Relaxed structures from a DFT study of gaseous CrO2(OH)2; name: dihydroxodioxochromium

They can include metastable forms and fragments. An ion may have rearranged or come apart. Learned potentials proposed many of the starting structures.

The neutral form of CrO2(OH)2 (1 Cr, 2 H and 4 O atoms, singlet), relaxed in ωB97X-D3(BJ):
7
pbc="F F F"
Cr 0.14 0 -0.358
O 0.223 -1.244 -1.261
O 0.694 1.245 -1.076
O -1.538 0.245 0.064
H -1.799 1.166 0.183
O 1.086 -0.245 1.091
H 1.193 -1.167 1.357

The cation of CrO2(OH)2 (1 Cr, 2 H and 4 O atoms, charge +1, doublet), relaxed in ωB97X-D3(BJ):
7
pbc="F F F"
Cr 0.061 -0.071 -0.213
O 0.052 -1.246 -1.422
O 0.875 1.006 -0.907
O -1.502 0.412 0.145
H -2.007 1.161 -0.221
O 0.794 -0.666 1.171
H 1.726 -0.596 1.447

The anion of CrO2(OH)2 (1 Cr, 2 H and 4 O atoms, charge -1, doublet), relaxed in ωB97X-D3(BJ):
7
pbc="F F F"
Cr 0.347 0.009 -0.468
O 0.311 -1.136 -1.565
O 0.846 1.438 -0.947
O -1.297 0.166 0.367
H -1.94 0.577 -0.217
O 1.197 -0.54 1.066
H 0.536 -0.514 1.765
